Relaxed point defects in Zr2Si (I4/mcm)

Each is one defect in a periodic cell, named by the atoms that it adds and removes. Nearby atoms may have rearranged, and its site needn't be the most stable one. Unless it was free, the lattice is the bulk crystal's, which may come from another functional.

One interstitial Si atom (Si25Zr48), relaxed in r2SCAN with the lattice free:
73
Lattice="-6.6652 6.6268 -0.0447 6.6652 6.6268 0.0447 6.5579 0 -16.0176" pbc="T T T"
Zr 5.543 2.264 -16.003
Zr 8.842 7.702 -15.984
Zr 7.679 10.997 -15.994
Zr 11.325 5.465 -15.501
Si 3.274 3.307 -14.69
Si 6.602 6.623 -14.683
Si 0.08 6.716 -14.598
Si 3.273 9.908 -14.622
Zr 5.558 4.363 -13.36
Zr 7.688 2.308 -13.286
Zr 2.266 5.587 -13.345
Zr 8.895 5.59 -13.278
Zr 4.342 7.664 -13.334
Zr 11.023 7.698 -13.26
Zr 7.686 8.876 -13.307
Zr 5.639 10.959 -13.223
Si 3.279 3.319 -12.008
Si 6.611 6.623 -11.988
Si -0.008 6.651 -12.009
Si 3.294 9.934 -11.992
Zr 5.565 2.282 -10.668
Zr 1.01 4.364 -10.695
Zr 7.67 4.358 -10.652
Zr 4.337 5.582 -10.682
Zr 2.245 7.673 -10.672
Zr 8.894 7.666 -10.653
Zr 5.565 8.889 -10.662
Zr 4.338 12.218 -10.662
Si 3.277 3.314 -9.364
Si -0.055 6.644 -9.379
Si 6.61 6.621 -9.334
Si 3.278 9.941 -9.349
Zr 2.217 5.591 -8.051
Zr 4.31 1.046 -8.041
Zr 5.55 4.358 -8.016
Zr 8.883 5.582 -7.987
Zr 4.326 7.666 -8.016
Zr 0.99 8.909 -8.045
Zr 7.655 8.889 -8.007
Zr 5.545 10.991 -8.018
Si 3.261 3.307 -6.721
Si 6.609 6.623 -6.68
Si -0.102 6.651 -6.749
Si 3.276 9.946 -6.705
Zr 0.916 4.332 -5.49
Zr 2.213 1.037 -5.379
Zr -2.377 5.587 -5.413
Zr 4.325 5.59 -5.39
Zr 2.197 7.698 -5.409
Zr -1.133 8.935 -5.427
Zr 5.534 8.876 -5.361
Zr 0.997 10.99 -5.353
Si -0.19 6.716 -4.16
Si 3.282 3.281 -4.092
Si 6.618 6.623 -3.985
Si 3.281 9.934 -4.023
Zr 1.895 5.465 -3.168
Zr 1.012 2.258 -2.688
Zr -1.125 4.371 -2.719
Zr -4.418 5.58 -2.721
Zr -2.328 7.71 -2.7
Zr 4.378 7.702 -2.684
Zr 1.011 8.891 -2.71
Zr -1.127 11.036 -2.663
Si -0.032 6.634 -1.379
Si 3.331 3.298 -1.325
Si 3.331 5.723 -1.325
Si 6.694 6.634 -1.272
Si 3.331 9.922 -1.325
Zr 1.124 4.41 -0.033
Zr -2.25 5.58 -0.019
Zr -4.34 7.71 -0.04
Zr -1.015 8.885 -0.007
